Relaxed structures: Fm-3m Ag(111) on Pmc21 ScAlN2(110) [wurtzite (10-10)]

14 cells of Ag(111) on 3 of ScAlN2(110), with [1-21] along [001]; the film is strained by +0.7% and −1.3% in the plane and +0.4% along its normal. The learned potential PET-MAD placed the film on the substrate, for up to three pairs of terminations. DFT then relaxed up to 6 Å on each side of the interface, with the rest of the substrate held and the rest of the film rigid, and the same atoms of each slab alone.

The interface (Ag70Al42N84Sc42), relaxed in r2SCAN+rVV10:
238
Lattice="4.9339 0 0 0 20.3531 0 0 0 43.2" pbc="T T F"
Sc 2.516 4.677 6.509
Sc 2.516 11.462 6.509
Sc 2.516 18.246 6.509
N 4.404 1.122 6.626
N 4.404 7.907 6.626
N 4.404 14.691 6.626
N 4.497 4.73 6.668
N 4.497 11.514 6.668
N 4.497 18.299 6.668
Al 2.668 1.223 6.991
Al 2.668 8.007 6.991
Al 2.668 14.791 6.991
N 1.935 6.409 7.442
N 1.935 13.193 7.442
N 1.935 19.978 7.442
Sc 4.923 2.88 7.499
Al 0.035 6.357 7.475
Sc 4.923 9.665 7.499
Al 0.035 13.141 7.475
Sc 4.923 16.449 7.499
Al 0.035 19.926 7.475
N 2.164 2.896 7.604
N 2.164 9.681 7.604
N 2.164 16.465 7.604
N 4.607 6.376 9.438
N 4.607 13.16 9.438
N 4.607 19.945 9.438
N 4.436 2.753 9.527
Al 2.566 2.873 9.521
Sc 2.455 6.294 9.469
N 4.436 9.538 9.527
Al 2.566 9.657 9.521
Sc 2.455 13.078 9.469
N 4.436 16.322 9.527
Al 2.566 16.442 9.521
Sc 2.455 19.862 9.469
N 1.969 1.298 10.331
N 1.969 8.082 10.331
N 1.969 14.866 10.331
Al 0.078 1.21 10.401
Sc 4.924 4.517 10.444
Al 0.078 7.995 10.401
Sc 4.924 11.301 10.444
Al 0.078 14.779 10.401
Sc 4.924 18.085 10.444
N 2.157 4.477 10.489
N 2.157 11.261 10.489
N 2.157 18.046 10.489
Sc 2.464 1.184 12.329
N 4.626 1.225 12.306
Sc 2.464 7.968 12.329
N 4.626 8.01 12.306
Sc 2.464 14.752 12.329
N 4.626 14.794 12.306
N 4.437 4.391 12.433
Al 2.559 4.495 12.374
N 4.437 11.176 12.433
Al 2.559 11.279 12.374
N 4.437 17.96 12.433
Al 2.559 18.064 12.374
N 1.97 2.951 13.242
N 1.97 9.735 13.242
N 1.97 16.519 13.242
Al 0.092 2.847 13.3
Sc 4.931 6.158 13.345
Al 0.092 9.631 13.3
Sc 4.931 12.943 13.345
Al 0.092 16.416 13.3
Sc 4.931 19.727 13.345
N 2.159 6.117 13.369
N 2.159 12.901 13.369
N 2.159 19.685 13.369
Sc 2.464 2.81 15.225
N 4.626 2.852 15.202
Sc 2.464 9.594 15.225
N 4.626 9.636 15.202
Sc 2.464 16.379 15.225
N 4.626 16.42 15.202
N 4.437 6.018 15.329
Al 2.559 6.121 15.271
N 4.437 12.802 15.329
Al 2.559 12.906 15.271
N 4.437 19.587 15.329
Al 2.559 19.69 15.271
N 1.97 4.577 16.138
N 1.97 11.361 16.138
N 1.97 18.146 16.138
Sc 4.931 1 16.241
Al 0.092 4.473 16.196
Sc 4.931 7.785 16.241
Al 0.092 11.258 16.196
Sc 4.931 14.569 16.241
Al 0.092 18.042 16.196
N 2.159 0.959 16.265
N 2.159 7.743 16.265
N 2.159 14.527 16.265
Sc 2.464 4.436 18.122
N 4.626 4.478 18.098
Sc 2.464 11.221 18.122
N 4.626 11.263 18.098
Sc 2.464 18.005 18.122
N 4.626 18.047 18.098
N 4.437 0.86 18.225
Al 2.559 0.963 18.167
N 4.437 7.644 18.225
Al 2.559 7.748 18.167
N 4.437 14.429 18.225
Al 2.559 14.532 18.167
N 1.97 6.203 19.034
N 1.97 12.988 19.034
N 1.97 19.772 19.034
Sc 4.931 2.627 19.138
Al 0.092 6.1 19.092
Sc 4.931 9.411 19.138
Al 0.092 12.884 19.092
Sc 4.931 16.195 19.138
Al 0.092 19.669 19.092
N 2.159 2.585 19.161
N 2.159 9.37 19.161
N 2.159 16.154 19.161
Sc 2.45 6.07 21.031
N 4.618 6.106 20.991
Sc 2.45 12.86 21.026
N 4.616 12.897 20.988
Sc 2.45 19.635 21.025
N 4.616 19.67 20.988
N 4.438 2.505 21.12
Al 2.552 2.59 21.057
N 4.438 9.293 21.12
Al 2.552 9.379 21.059
N 4.436 16.083 21.121
Al 2.551 16.166 21.057
Al 0.092 0.94 21.947
N 1.967 1.05 21.932
N 1.971 7.84 21.942
Al 0.091 14.52 21.95
N 1.965 14.628 21.932
N 2.137 4.197 22.04
Sc 4.92 4.274 22.022
Al 0.094 7.731 21.954
N 2.136 10.994 22.032
Sc 4.92 11.066 22.017
N 2.134 17.773 22.039
Sc 4.917 17.845 22.032
N 4.603 0.937 23.837
N 4.607 7.737 23.846
N 4.598 14.525 23.842
Sc 2.442 0.93 23.94
Al 2.514 11.034 23.949
Sc 2.439 14.523 23.942
Al 2.515 4.222 23.958
N 4.398 4.15 24.028
Sc 2.442 7.733 23.956
N 4.396 10.96 24.02
N 4.388 17.728 24.043
Al 2.507 17.802 23.958
Al 0.111 2.559 24.679
Al 0.111 9.372 24.68
Al 0.102 16.141 24.704
N 2.044 5.857 24.77
N 2.035 12.666 24.757
N 1.913 16.282 24.848
N 2.035 19.427 24.766
N 1.923 2.692 24.872
Sc 4.927 5.941 24.913
N 1.925 9.512 24.861
Sc 4.919 12.742 24.914
Sc 4.92 19.511 24.925
Ag 1.974 1.775 27.077
Ag 1.937 4.626 27.075
Ag 1.951 10.254 27.08
Ag 2.059 13.162 27.099
Ag 2.045 16.174 27.109
Ag 2.066 19.185 27.116
Ag 1.915 7.411 27.216
Ag 4.405 3.166 27.322
Ag 4.385 8.843 27.312
Ag 4.489 14.708 27.296
Ag 4.495 17.634 27.33
Ag 4.454 0.316 27.445
Ag 4.443 11.711 27.483
Ag 4.366 6.019 27.57
Ag 1.266 0.195 29.595
Ag 1.205 3.099 29.579
Ag 1.186 8.927 29.601
Ag 1.265 11.821 29.606
Ag 1.259 14.731 29.557
Ag 3.685 16.179 29.623
Ag 1.266 17.636 29.573
Ag 3.692 19.08 29.64
Ag 3.645 1.67 29.682
Ag 3.63 4.514 29.704
Ag 1.232 5.99 29.66
Ag 3.624 7.495 29.724
Ag 3.633 10.337 29.681
Ag 3.684 13.294 29.652
Ag 2.887 0.19 31.995
Ag 0.42 1.644 31.995
Ag 2.887 3.098 31.995
Ag 0.42 4.552 31.995
Ag 2.887 6.005 31.995
Ag 0.42 7.459 31.995
Ag 2.887 8.913 31.995
Ag 0.42 10.367 31.995
Ag 2.887 11.821 31.995
Ag 0.42 13.274 31.995
Ag 2.887 14.728 31.995
Ag 0.42 16.182 31.995
Ag 2.887 17.636 31.995
Ag 0.42 19.09 31.995
Ag 4.54 0.187 34.352
Ag 2.072 1.641 34.352
Ag 4.54 3.094 34.352
Ag 2.072 4.548 34.352
Ag 4.54 6.002 34.352
Ag 2.072 7.456 34.352
Ag 4.54 8.909 34.352
Ag 2.072 10.363 34.352
Ag 4.54 11.817 34.352
Ag 2.072 13.271 34.352
Ag 4.54 14.725 34.352
Ag 2.072 16.178 34.352
Ag 4.54 17.632 34.352
Ag 2.072 19.086 34.352
Ag 1.256 0.19 36.719
Ag 3.723 1.643 36.719
Ag 1.256 3.097 36.719
Ag 3.723 4.551 36.719
Ag 1.256 6.005 36.719
Ag 3.723 7.458 36.719
Ag 1.256 8.912 36.719
Ag 3.723 10.366 36.719
Ag 1.256 11.82 36.719
Ag 3.723 13.274 36.719
Ag 1.256 14.728 36.719
Ag 3.723 16.181 36.719
Ag 1.256 17.635 36.719
Ag 3.723 19.089 36.719

The strained slab of Fm-3m Ag(111) alone (Ag70), relaxed in r2SCAN+rVV10:
70
Lattice="4.9339 0 0 0 20.3531 0 0 0 23.04" pbc="T T F"
Ag 4.418 0.185 6.796
Ag 1.953 1.638 6.798
Ag 4.418 3.092 6.796
Ag 1.951 4.545 6.799
Ag 4.417 6.001 6.799
Ag 1.951 7.456 6.799
Ag 4.418 8.909 6.797
Ag 1.952 10.363 6.798
Ag 4.418 11.816 6.796
Ag 1.951 13.271 6.797
Ag 4.418 14.723 6.796
Ag 1.952 16.177 6.796
Ag 4.418 17.631 6.796
Ag 1.952 19.084 6.797
Ag 1.157 0.185 9.166
Ag 3.624 1.637 9.168
Ag 1.156 3.091 9.167
Ag 3.624 4.545 9.168
Ag 1.157 6 9.166
Ag 3.624 7.454 9.168
Ag 1.156 8.908 9.166
Ag 3.624 10.362 9.168
Ag 1.157 11.815 9.167
Ag 3.625 13.269 9.167
Ag 1.157 14.723 9.167
Ag 3.624 16.176 9.167
Ag 1.157 17.63 9.167
Ag 3.625 19.083 9.167
Ag 2.832 0.185 11.52
Ag 0.365 1.639 11.52
Ag 2.832 3.092 11.52
Ag 0.365 4.546 11.52
Ag 2.832 6 11.52
Ag 0.365 7.454 11.52
Ag 2.832 8.908 11.52
Ag 0.365 10.361 11.52
Ag 2.832 11.815 11.52
Ag 0.365 13.269 11.52
Ag 2.832 14.723 11.52
Ag 0.365 16.177 11.52
Ag 2.832 17.63 11.52
Ag 0.365 19.084 11.52
Ag 4.485 0.181 13.877
Ag 2.018 1.635 13.877
Ag 4.485 3.089 13.877
Ag 2.018 4.543 13.877
Ag 4.485 5.996 13.877
Ag 2.018 7.45 13.877
Ag 4.485 8.904 13.877
Ag 2.018 10.358 13.877
Ag 4.485 11.812 13.877
Ag 2.018 13.265 13.877
Ag 4.485 14.719 13.877
Ag 2.018 16.173 13.877
Ag 4.485 17.627 13.877
Ag 2.018 19.08 13.877
Ag 1.202 0.184 16.244
Ag 3.669 1.638 16.244
Ag 1.202 3.091 16.244
Ag 3.669 4.545 16.244
Ag 1.202 5.999 16.244
Ag 3.669 7.453 16.244
Ag 1.202 8.907 16.244
Ag 3.669 10.361 16.244
Ag 1.202 11.814 16.244
Ag 3.669 13.268 16.244
Ag 1.202 14.722 16.244
Ag 3.669 16.176 16.244
Ag 1.202 17.629 16.244
Ag 3.669 19.083 16.244
